Relaxed surfaces of KNa3Ga4Te8 (P21)

Miller indices refer to the conventional cell with roughly a = 10.4 Å, b = 9.7 Å, c = 10.6 Å, beta = 90.9°. A slab's termination, or an adsorbate's site, needn't be the most stable one. Unless it was free, the lattice is the bulk crystal's, which may come from another functional.

A (100) slab (16 Ga, 4 K, 12 Na and 32 Te atoms), relaxed in r2SCAN with the first 32 atoms held:
64
Lattice="9.7762 0 0 0 10.5663 0 0 0 34.694" pbc="T T F"
Te 4.217 5.408 12.83
Na 9.733 8.392 13.264
Ga 5.025 7.887 13.39
Te 8.344 0.731 13.547
Te 3.456 9.971 13.525
Ga 0.137 2.815 13.682
Na 4.845 2.309 13.808
Te 9.105 5.294 14.241
Te 1.952 2.455 15.511
Na 2.743 5.802 15.662
Te 5.812 7.558 15.858
Ga 2.599 10.515 15.985
Ga 7.409 5.519 16.234
Te 1.028 8.445 16.38
Te 6.487 3.062 16.499
Na 7.227 10.362 16.573
Te 4.115 0.232 18.121
K 9.761 3.192 18.186
Ga 4.952 2.697 18.594
Te 3.27 4.695 18.707
Te 8.159 6.142 18.705
Ga 0.063 8.14 18.818
K 4.873 7.645 19.226
Te 9.004 0.039 19.292
Na 2.339 0.475 20.84
Te 1.599 7.775 20.914
Te 5.916 2.392 21.033
Ga 2.521 5.318 21.178
Ga 7.487 0.322 21.428
Te 0.924 3.279 21.554
Na 7.631 5.035 21.751
Te 6.84 8.382 21.902
K 0.609 3.047 7.629
Te 3.375 0.574 7.656
Te 8.197 5.99 7.897
K 5.349 8.161 8.186
Te 3.575 4.882 8.43
Ga 4.408 2.471 8.841
Te 8.864 10.405 8.902
Ga 9.35 7.83 9.068
Na 2.058 0.252 10.516
Te 1.555 7.66 10.676
Te 6.041 2.372 10.816
Ga 2.564 5.229 10.839
Na 7.885 5.053 11.006
Ga 7.456 0.181 11.101
Te 0.924 3.195 11.171
Te 6.698 8.267 11.437
Te 4.117 5.547 23.265
Na 9.565 8.477 23.711
Te 3.739 10.237 23.687
Ga 5.102 7.963 23.818
Te 8.322 0.92 23.867
Ga 0.125 3.004 24.013
Na 5.233 2.407 24.431
Te 8.96 5.418 24.558
Ga 2.087 0.02 25.605
Te 1.756 2.562 26.024
Na 2.636 6.373 26.04
Ga 6.914 5.236 26.12
Te 5.735 7.537 26.33
Te 0.793 8.869 26.809
Na 8.743 1.152 27.066
Te 6.263 3.169 27.293

A (100) slab (16 Ga, 4 K, 12 Na and 32 Te atoms), relaxed in r2SCAN with the first 32 atoms held:
64
Lattice="9.7762 0 0 0 10.5663 0 0 0 34.9727" pbc="T T F"
Te 4.115 0.096 13.071
K 9.761 3.056 13.136
Ga 4.952 2.562 13.544
Te 3.27 4.559 13.657
Te 8.159 6.007 13.655
Ga 0.063 8.005 13.768
K 4.873 7.51 14.176
Te 9.004 10.47 14.241
Na 2.339 0.34 15.789
Te 1.599 7.64 15.863
Te 5.916 2.256 15.982
Ga 2.521 5.183 16.128
Ga 7.487 0.187 16.378
Te 0.924 3.144 16.504
Na 7.631 4.9 16.7
Te 6.84 8.247 16.852
Te 4.217 5.408 18.121
Na 9.733 8.392 18.554
Ga 5.025 7.887 18.68
Te 8.344 0.731 18.837
Te 3.456 9.971 18.815
Ga 0.137 2.815 18.972
Na 4.845 2.309 19.098
Te 9.105 5.294 19.532
Te 1.952 2.455 20.801
Na 2.743 5.802 20.952
Te 5.812 7.558 21.149
Ga 2.599 10.515 21.275
Ga 7.409 5.519 21.525
Te 1.028 8.445 21.671
Te 6.487 3.062 21.789
Na 7.227 10.362 21.863
Te 3.674 5.336 7.669
Te 7.888 0.703 8.21
Na 0.378 9.152 8.333
Te 3.529 9.779 8.461
Na 5.151 2.619 8.558
Ga 4.48 7.38 8.752
Ga 9.342 2.475 9.162
Te 9.089 5.066 9.186
Te 1.807 2.166 10.365
Na 2.318 5.369 10.521
Te 6.005 7.533 10.789
Ga 2.664 10.295 10.92
Ga 7.427 5.393 11.185
Te 1.065 8.246 11.332
Na 7.359 10.368 11.315
Te 6.459 2.968 11.459
Te 4.022 0.219 23.486
K 0.065 3.078 23.682
Ga 5.023 2.621 23.911
Te 3.463 4.763 23.906
Te 8.249 6.083 24.002
Ga 0.072 8.148 24.086
Te 8.804 10.524 24.505
K 5.091 7.675 24.759
Ga 1.995 5.245 25.954
Te 1.625 7.8 26.196
Ga 7.005 10.559 26.341
Te 5.906 2.356 26.373
Na 2.861 1.303 26.465
Te 0.805 3.568 27.298
Na 8.682 6.451 27.304
Te 6.445 8.686 27.825

A (11-1) slab (16 Ga, 4 K, 12 Na and 32 Te atoms), relaxed in r2SCAN with the first 25 atoms held:
64
Lattice="14.2313 0 0 -6.8163 12.6791 0 0 0 26.6923" pbc="T T F"
Te 4.317 1.99 11.045
Ga 3.695 8.552 11.061
Te 1.269 12.649 11.072
Te -5.861 12.677 12.126
Ga 10.467 0.135 12.248
Ga 0.013 6.438 12.224
Te 4.681 6.393 12.277
Te 8.139 3.826 12.465
Ga 7.296 6.304 12.503
Te -2.453 10.168 12.558
Ga -3.264 12.668 12.573
Te 0.478 3.928 12.893
Te 3.774 10.293 12.992
K 7.077 9.938 13.726
Na 0.548 10.911 13.7
Na 3.569 3.697 13.841
K 11.233 4.692 13.849
Te 10.98 1.345 14.532
Te 0.299 7.711 14.504
Te 8.583 7.053 14.702
Te 4.756 0.843 14.787
Na -0.053 1.492 15.129
Na 7.713 2.351 15.297
Na 3.372 7.899 15.432
Na -3.084 8.949 15.484
K -0.882 6.369 7.922
Te 7.261 3.461 8.318
Te -2.847 9.534 8.255
K 2.864 0.225 8.455
Te 0.731 3.027 8.52
Te 4.566 9.166 8.701
Na 3.218 11.903 8.757
Na 6.273 6.376 8.982
Na 9.919 3.893 9.867
Na -0.491 10.218 10.068
Na 6.564 10.915 10.173
Te 11.845 1.289 10.337
Na 2.623 4.632 10.326
Te 1.339 7.627 10.334
Ga 6.916 2.377 10.598
Ga -3.455 8.623 10.575
Te 8.158 8.138 10.756
Ga 0.084 2.238 10.861
Te -2.373 6.25 11.023
Te 5.192 5.503 16.373
Te -5.286 11.789 16.427
Ga 0.371 6.163 16.723
Te 1.529 12.109 16.743
Ga 4.152 12.456 16.693
Te 1.399 3.754 16.943
Ga 7.75 6.034 16.993
Te 5.141 10.05 17.015
Ga -2.762 12.453 17.099
Te -2.202 5.934 17.23
Ga 3.902 3.621 17.495
Ga 7.641 9.909 17.541
Ga 11.091 3.623 17.713
Ga 0.543 9.96 17.674
Te 8.55 3.708 17.925
Te -1.957 10.141 18.073
Te 12.284 1.438 18.238
Te 1.741 7.797 18.269
Te 4.655 1.617 18.842
Te 8.414 7.843 18.77

A (111) slab (16 Ga, 4 K, 12 Na and 32 Te atoms), relaxed in r2SCAN with the first 22 atoms held:
64
Lattice="14.2313 0 0 6.6153 12.7851 0 0 0 26.9231" pbc="T T F"
Na 14.429 2.128 11.651
Te 14.855 5.307 11.948
Na 10.348 8.445 11.96
Te 10.979 11.614 11.985
Te 7.194 4.949 12.204
K 6.277 10.446 12.213
Na 10.285 3.984 12.347
Te 17.206 11.259 12.265
Na 13.98 10.837 13.104
K 3.717 4.352 13.272
Te 8.085 1.142 13.722
Te 4.413 7.656 13.651
Te 0.955 0.176 14.146
Ga 10.467 0.115 14.319
Ga 14.012 6.206 14.257
Te 11.396 6.45 14.254
Ga 6.729 6.515 14.276
Ga 10.168 12.543 14.306
Te 8.08 8.722 14.665
Te 11.813 2.33 14.753
Te 14.814 8.528 15.22
Te 4.317 1.929 15.583
Te 10.829 11.039 7.921
Te 14.631 4.661 7.979
Te 7.532 4.01 8.291
Te 17.906 10.407 8.368
Te 14.573 12.759 8.81
Te 4.198 6.346 8.918
Ga 6.139 10.277 8.911
Ga 9.914 3.9 9.116
Ga 2.666 4.328 9.116
Ga 13.079 10.724 9.076
Te 7.167 12.589 9.339
Te 7.747 8.393 9.516
Te 10.947 6.192 9.587
Ga 6.634 5.989 9.828
Ga 13.536 6.112 9.834
Ga 9.736 12.448 9.795
Te 11.419 2.008 9.914
Ga 16.92 12.365 9.897
Te 3.568 2.273 10.371
Te 13.949 8.726 10.42
Na 6.686 2.024 10.8
Na 17.007 8.297 10.88
Ga 17.413 8.554 15.804
Ga 14.24 1.963 15.899
Ga 6.944 2.102 15.908
Te 15.115 4.48 15.972
Ga 10.382 8.282 15.954
Te 11.272 10.791 16.005
Te 6.974 4.814 16.255
Te 17.518 11.22 16.287
Na 6.417 11.149 16.449
Na 10.077 4.712 16.52
Na 14.357 11.547 16.683
Na 3.89 4.896 17.053
Na 3.301 0.16 17.902
Na 7.188 7.435 17.873
Te 18.177 7.742 18.107
Te 14.548 0.919 18.241
Te 7.694 1.383 18.222
K 13.957 6.967 18.219
Te 10.34 7.299 18.318
K 11.135 1.124 18.386

A (10-1) slab (16 Ga, 4 K, 12 Na and 32 Te atoms), relaxed in r2SCAN with the first 24 atoms held:
64
Lattice="9.7762 0 0 0 14.6882 0 0 0 29.7426" pbc="T T F"
Ga 2.521 1.94 12.836
Ga 2.599 9.287 12.807
Na 4.845 12.496 12.923
Na 7.631 1.336 13.044
K 4.873 4.967 13.089
Ga 0.063 5.606 13.147
Na 7.227 8.765 13.117
Ga 0.137 12.944 13.189
Te 1.952 11.401 14.235
Te 4.217 0.697 14.411
Te 1.599 3.871 14.379
Te 4.115 7.984 14.524
Te 9.004 7.023 15.219
Te 9.105 14.311 15.332
Te 6.487 11.136 15.364
Te 6.84 3.606 15.508
Ga 5.025 2.063 16.553
Na 2.339 6.243 16.626
Ga 4.952 9.402 16.595
K 9.761 10.04 16.654
Na 2.743 13.671 16.699
Na 9.733 2.511 16.82
Ga 7.487 5.72 16.936
Ga 7.409 13.067 16.906
Te 6.575 3.638 7.846
Te 9.719 13.757 7.805
Te 9.69 6.287 7.86
Te 6.913 10.903 7.876
K 0.072 2.488 8.663
Na 9.228 9.119 9.121
Ga 7.775 5.527 9.328
Na 2.641 6.168 9.449
Ga 7.925 12.935 9.353
Ga 5.552 9.581 9.52
Na 2.485 13.436 9.5
Ga 5.443 2.181 9.568
Te 5.887 7.201 10.371
Te 5.895 14.503 10.382
Te 3.31 3.203 10.586
Te 3.545 10.638 10.694
Te 8.214 4.23 11.612
Te 0.846 0.301 11.694
Te 0.957 7.612 11.662
Te 8.267 11.591 11.651
Te 5.734 0.018 18.048
Te 3.379 3.417 18.092
Te 5.845 7.396 18.081
Te 3.326 10.778 18.131
Te 8.433 4.37 19.048
Te 8.198 11.805 19.156
Te 1.007 0.505 19.361
Te 0.999 7.807 19.371
Na 7.374 1.572 20.243
Ga 0.664 5.427 20.223
Ga 0.555 12.827 20.175
Na 7.529 8.84 20.294
Ga 3.037 2.072 20.389
Ga 2.887 9.481 20.415
Na 4.34 5.889 20.621
K 4.96 12.52 21.08
Te 4.831 1.251 21.938
Te 2.025 4.104 21.867
Te 4.802 8.721 21.882
Te 1.687 11.37 21.896

A (100) slab (16 Ga, 4 K, 12 Na and 32 Te atoms), relaxed in r2SCAN with the first 40 atoms held:
64
Lattice="9.7762 0 0 0 10.5663 0 0 0 36.2444" pbc="T T F"
Te 4.217 5.273 12.246
Na 9.733 8.257 12.68
Ga 5.025 7.752 12.806
Te 3.456 9.835 12.941
Te 8.344 0.596 12.963
Ga 0.137 2.679 13.098
Na 4.845 2.174 13.224
Te 9.105 5.158 13.657
Te 1.952 2.32 14.926
Na 2.743 5.667 15.078
Te 5.812 7.422 15.274
Ga 2.599 10.38 15.401
Ga 7.409 5.384 15.65
Te 1.028 8.31 15.796
Te 6.487 2.926 15.915
Na 7.227 10.227 15.989
Te 4.115 0.096 17.537
K 9.761 3.056 17.602
Ga 4.952 2.562 18.01
Te 3.27 4.559 18.123
Te 8.159 6.007 18.121
Ga 0.063 8.005 18.234
K 4.873 7.51 18.642
Te 9.004 10.47 18.707
Na 2.339 0.34 20.256
Te 1.599 7.64 20.33
Te 5.916 2.256 20.449
Ga 2.521 5.183 20.594
Ga 7.487 0.187 20.844
Te 0.924 3.144 20.97
Na 7.631 4.9 21.167
Te 6.84 8.247 21.318
Te 4.217 5.408 22.587
Na 9.733 8.392 23.021
Ga 5.025 7.887 23.147
Te 8.344 0.731 23.304
Te 3.456 9.971 23.282
Ga 0.137 2.815 23.439
Na 4.845 2.309 23.565
Te 9.105 5.294 23.998
Te 7.945 6.079 7.254
K 4.796 6.417 8.596
Te 9.067 10.435 8.626
Ga 8.833 7.827 8.769
Na 7.882 3.611 9.098
Te 5.412 1.945 10.004
Te 1.458 7.55 9.96
Na 2.574 0.408 10.051
Ga 7.257 0.269 10.546
Te 0.88 3.069 10.562
Te 6.751 8.241 10.878
Ga 1.982 5.315 11.03
Ga 6.87 5.252 25.214
Te 1.863 2.325 25.367
Te 5.768 7.497 25.683
Ga 2.369 10.297 25.698
Te 0.524 8.622 26.24
Na 7.462 10.158 26.193
Te 6.346 3.017 26.285
Na 2.994 6.955 27.146
Ga 3.945 2.739 27.475
Te 4.179 0.132 27.619
K 9.684 4.149 27.649
Te 3.057 4.488 28.99

A (001) slab (8 Ga, 2 K, 6 Na and 16 Te atoms), relaxed in r2SCAN with the first 16 atoms held:
32
Lattice="9.7762 0 0 0 10.342 0 0 0 24.5628" pbc="T T F"
Na 9.733 4.87 10.681
Te 1.028 7.986 10.669
Te 6.84 3.165 10.804
Ga 0.063 0.079 11.006
Ga 5.025 4.989 11.188
Te 1.599 2.169 11.398
K 4.873 0.48 11.506
Te 5.812 7.453 11.55
Te 8.159 10.281 13.002
Na 2.743 7.234 13.303
Ga 7.409 7.803 13.593
Te 4.217 4.397 13.659
Te 9.105 5.806 13.792
Ga 2.521 2.401 13.859
Na 7.631 2.97 14.149
Te 3.27 10.265 14.45
Te 8.902 5.026 7.488
Te 4.386 9.548 8.002
Na 2.244 1.48 8.233
Na 6.493 6.971 8.321
Te 9.018 0.54 8.494
Ga 8.173 2.97 8.6
Te 3.589 5.242 9.01
Ga 3.07 7.808 9.155
Ga 5.427 0.05 15.838
Ga 0.806 5.431 15.856
Te 1.092 2.865 16.01
Te 6.458 8.024 16.028
K 9.625 9.778 16.363
Te 6.39 2.052 16.924
Na 4.04 4.288 16.895
Te 2.201 7.009 17.073

A (11-1) slab (24 Ga, 6 K, 18 Na and 48 Te atoms), relaxed in r2SCAN with the first 42 atoms held:
96
Lattice="14.2313 0 0 -6.8163 12.6791 0 0 0 32.6124" pbc="T T F"
Te 8.139 3.826 12.465
Ga 7.296 6.304 12.503
Te -2.453 10.168 12.558
Ga -3.264 12.668 12.573
Te 0.478 3.928 12.893
Te 3.774 10.293 12.992
K 7.077 9.938 13.726
Na 0.548 10.911 13.7
Na 3.569 3.697 13.841
K 11.233 4.692 13.849
Te 10.98 1.345 14.532
Te 0.299 7.711 14.504
Te 8.583 7.053 14.702
Te 4.756 0.843 14.787
Na -0.053 1.492 15.129
Na 7.713 2.351 15.297
Na 3.372 7.899 15.432
Na -3.084 8.949 15.484
Te -5.352 11.559 16.247
Te 5.097 5.301 16.281
Te 1.383 11.999 16.637
Ga 0.174 6.201 16.698
Ga 3.956 12.503 16.687
Ga 7.529 6.119 16.903
Te 5.213 10.217 16.852
Te 1.369 3.897 16.992
Te -2.398 5.918 16.965
Ga -3.02 12.48 16.981
Te 8.471 3.926 18.046
Ga 7.528 10.365 18.144
Ga 3.751 4.063 18.168
Te -2.035 10.32 18.197
Te 1.424 7.754 18.385
Ga 0.58 10.231 18.423
Te 11.879 1.417 18.478
Ga 11.068 3.916 18.493
Te 7.994 7.856 18.813
Te 3.875 1.542 18.912
K 7.177 1.187 19.646
Na 0.649 2.16 19.62
Na -3.147 7.624 19.761
K 4.517 8.62 19.769
K -0.912 6.42 7.917
Te -2.863 9.555 8.245
Te 7.294 3.511 8.291
K 2.709 0.196 8.477
Te 0.653 3.081 8.492
Te 4.526 9.255 8.619
Na 3.13 11.979 8.788
Na 6.251 6.411 8.972
Na 9.922 3.918 9.861
Na -0.506 10.249 10.055
Na 6.491 10.928 10.215
Na 2.604 4.609 10.296
Te 1.306 7.637 10.348
Te 11.795 1.309 10.371
Ga 6.905 2.45 10.569
Ga -3.481 8.661 10.566
Ga 0.038 2.297 10.835
Te 8.143 8.156 10.757
Te 4.341 1.948 10.958
Te -2.42 6.272 11.023
Ga 3.698 8.6 10.963
Te 7.988 0.043 11.133
Te 0.964 0.061 12.029
Te 4.69 6.377 12.114
Ga -0.063 6.439 12.232
Ga 10.4 0.146 12.273
Te 4.262 5.213 20.447
Te 7.784 11.558 20.458
Te 1.834 10.982 20.638
Te -2.032 4.753 20.727
Na 7.343 5.497 21.137
Na 0.926 6.075 21.056
Na -3.372 11.852 21.269
Na 4.595 12.496 21.254
Te -1.62 9.41 22.302
Te 8.91 3.088 22.446
Ga 4.203 3.639 22.612
Te 1.574 3.315 22.671
Ga 7.857 10.009 22.694
Ga 0.949 9.902 22.886
Te 5.189 1.237 22.959
Ga 11.469 3.625 23.003
Te 8.866 7.609 22.968
Te 5.273 9.79 23.191
Ga -2.841 7.472 23.414
Ga 0.566 1.148 23.542
Ga 7.698 1.102 23.458
Ga 4.286 7.478 23.597
Te 1.739 7.538 23.699
Te 12.279 1.278 23.856
Te 5.481 5.314 24.178
Te -5.014 11.7 24.177
Te -2.06 5.458 24.731
Te 1.65 11.695 24.665
